Relaxed surfaces of InZn2Cu4O8 (I4/mmm)

Miller indices refer to the conventional cell with roughly a = 6.6 Å, c = 9.0 Å. A slab's termination, or an adsorbate's site, needn't be the most stable one. Unless it was free, the lattice is the bulk crystal's, which may come from another functional.

A (101) slab (8 Cu, 2 In, 16 O and 4 Zn atoms), relaxed in r2SCAN with the first 15 atoms held:
30
Lattice="6.4956 0 0 3.1628 5.6736 0 0 0 23.5007" pbc="T T F"
O 0.064 0.038 5.708
Cu 4.986 0.967 6.247
O 3.281 1.927 6.183
Cu 3.272 3.884 6.247
Zn 1.619 0.951 6.328
O 5.126 0.935 8.157
O 3.313 4.022 8.157
O 1.467 0.862 8.27
In 3.327 1.955 8.974
Cu 6.575 1.955 8.974
Cu 4.909 4.791 8.974
Zn 8.156 4.791 8.974
O 5.187 3.047 9.678
O 7.963 2.987 9.758
O 6.486 5.5 9.758
O 3.319 1.95 11.234
Cu 3.415 0.096 11.647
Cu 1.747 2.936 11.647
Zn 4.984 2.928 11.627
O 6.636 3.898 12.051
O 3.525 0.404 13.527
O 2.07 2.882 13.527
O 4.719 2.772 13.577
Cu 5.088 1.072 14.248
Cu 3.414 3.922 14.248
Zn 1.773 1.041 14.335
In 6.664 3.914 14.274
O 6.614 1.833 14.904
O 4.821 4.884 14.904
O 8.548 5.022 14.881

A (101) slab with O added as an adsorbate (8 Cu, 2 In, 17 O and 4 Zn atoms, net moment 0.1 μB), relaxed in r2SCAN with the first 15 atoms held:
31
Lattice="6.4956 0 0 3.1628 5.6736 0 0 0 23.5007" pbc="T T F"
O 6.618 1.836 6.104
O 4.826 4.887 6.104
O 8.551 5.023 6.125
Zn 1.777 1.044 6.673
In 6.67 3.918 6.736
Cu 5.092 1.073 6.76
Cu 3.417 3.925 6.76
O 4.727 2.777 7.427
O 3.527 0.405 7.483
O 2.071 2.884 7.483
O 6.656 3.91 8.973
Cu 3.41 0.095 9.365
Cu 1.743 2.932 9.365
Zn 4.991 2.932 9.365
O 3.326 1.954 9.758
O 7.926 2.974 11.171
O 6.416 5.488 11.239
O 5.115 3.136 11.315
In 3.261 2.01 12.012
Cu 4.869 4.841 12.017
Cu 6.518 2.075 12.162
Zn 7.857 4.656 12.447
O 1.488 0.862 12.718
O 3.326 4.161 12.772
O 4.997 0.989 12.854
O 7.073 3.296 13.698
Zn 1.39 1.673 14.585
Cu 4.903 1.314 14.724
Cu 3.264 4.25 14.668
O 3.283 2.32 14.797
O 6.48 0.39 15.181

A (101) slab with O added as an adsorbate (8 Cu, 2 In, 17 O and 4 Zn atoms), relaxed in r2SCAN with the first 15 atoms held:
31
Lattice="6.4956 0 0 3.1628 5.6736 0 0 0 23.5007" pbc="T T F"
O 6.618 1.836 6.104
O 4.826 4.887 6.104
O 8.551 5.023 6.125
Zn 1.777 1.044 6.673
In 6.67 3.918 6.736
Cu 5.092 1.073 6.76
Cu 3.417 3.925 6.76
O 4.727 2.777 7.427
O 3.527 0.405 7.483
O 2.071 2.884 7.483
O 6.656 3.91 8.973
Cu 3.41 0.095 9.365
Cu 1.743 2.932 9.365
Zn 4.991 2.932 9.365
O 3.326 1.954 9.758
O 7.925 2.956 11.25
O 5.211 3.062 11.288
O 6.441 5.483 11.251
In 3.278 1.926 12.046
Cu 6.523 1.955 11.966
Cu 4.884 4.745 11.966
Zn 8 4.699 12.304
O 1.347 0.791 12.588
O 5.164 1.024 12.759
O 3.409 4.012 12.76
O 7.418 4.358 14.203
Zn 1.326 0.78 14.576
O 2.975 1.749 14.57
Cu 4.607 0.549 14.688
Cu 2.723 3.759 14.687
O 9.488 5.573 15.275

A (101) slab (8 Cu, 2 In, 16 O and 4 Zn atoms, net moment 0.7 μB), relaxed in r2SCAN with the first 15 atoms held:
30
Lattice="6.4956 0 0 3.1628 5.6736 0 0 0 23.5007" pbc="T T F"
O 6.618 1.836 6.104
O 4.826 4.887 6.104
O 8.551 5.023 6.125
Zn 1.777 1.044 6.673
In 6.67 3.918 6.736
Cu 5.092 1.073 6.76
Cu 3.417 3.925 6.76
O 4.727 2.777 7.427
O 3.527 0.405 7.483
O 2.071 2.884 7.483
O 6.656 3.91 8.973
Cu 3.41 0.095 9.365
Cu 1.743 2.932 9.365
Zn 4.991 2.932 9.365
O 3.326 1.954 9.758
O 5.216 3.018 11.315
O 7.948 2.982 11.259
O 6.517 5.495 11.266
In 3.322 1.936 12.024
Cu 6.57 1.953 12.013
Cu 4.924 4.763 12.018
Zn 8.184 4.799 12.067
O 1.454 0.862 12.698
O 5.191 0.98 12.833
O 3.351 4.012 12.8
Zn 1.564 0.91 14.673
O 3.226 1.878 14.708
Cu 4.922 0.913 14.778
Cu 3.218 3.848 14.752
O 3.184 5.672 15.287

A (101) slab with O2H added as an adsorbate (8 Cu, 1 H, 2 In, 18 O and 4 Zn atoms, net moment 1 μB), relaxed in r2SCAN with the first 15 atoms held:
33
Lattice="6.4956 0 0 3.1628 5.6736 0 0 0 23.5007" pbc="T T F"
O 6.618 1.836 6.104
O 4.826 4.887 6.104
O 8.551 5.023 6.125
Zn 1.777 1.044 6.673
In 6.67 3.918 6.736
Cu 5.092 1.073 6.76
Cu 3.417 3.925 6.76
O 4.727 2.777 7.427
O 3.527 0.405 7.483
O 2.071 2.884 7.483
O 6.656 3.91 8.973
Cu 3.41 0.095 9.365
Cu 1.743 2.932 9.365
Zn 4.991 2.932 9.365
O 3.326 1.954 9.758
O 6.504 5.477 11.234
O 7.924 2.937 11.266
O 5.242 2.958 11.33
In 3.343 1.894 11.971
Cu 6.599 1.912 12.058
Cu 4.927 4.722 12.05
Zn 7.986 4.653 12.328
O 1.498 0.86 12.725
O 5.23 0.907 12.816
O 3.325 3.915 12.851
O 6.644 4.709 14.078
Zn 2.003 0.548 14.62
Cu 5.209 0.814 14.715
O 6.404 3.38 14.679
Cu 3.49 3.688 14.728
O 3.527 1.786 14.86
O 3.443 5.509 15.224
H 6.914 3.455 15.498

A (101) slab (8 Cu, 2 In, 16 O and 4 Zn atoms), relaxed in r2SCAN with the first 15 atoms held:
30
Lattice="6.4956 0 0 3.1628 5.6736 0 0 0 23.5007" pbc="T T F"
O 6.618 1.836 6.104
O 4.826 4.887 6.104
O 8.551 5.023 6.125
Zn 1.777 1.044 6.673
In 6.67 3.918 6.736
Cu 5.092 1.073 6.76
Cu 3.417 3.925 6.76
O 4.727 2.777 7.427
O 3.527 0.405 7.483
O 2.071 2.884 7.483
O 6.656 3.91 8.973
Cu 3.41 0.095 9.365
Cu 1.743 2.932 9.365
Zn 4.991 2.932 9.365
O 3.326 1.954 9.758
O 5.182 3.043 11.336
O 7.984 3.014 11.263
O 6.516 5.506 11.261
In 3.332 1.957 11.976
Cu 6.584 1.979 12.092
Cu 4.935 4.786 12.092
Zn 8.159 4.793 12.099
O 1.551 0.911 12.817
O 5.127 0.95 12.905
O 3.329 4.015 12.906
Zn 1.693 0.99 14.749
Cu 5.027 1.001 14.807
Cu 3.327 3.897 14.805
O 3.346 1.963 15.001
O 0.113 0.062 15.322
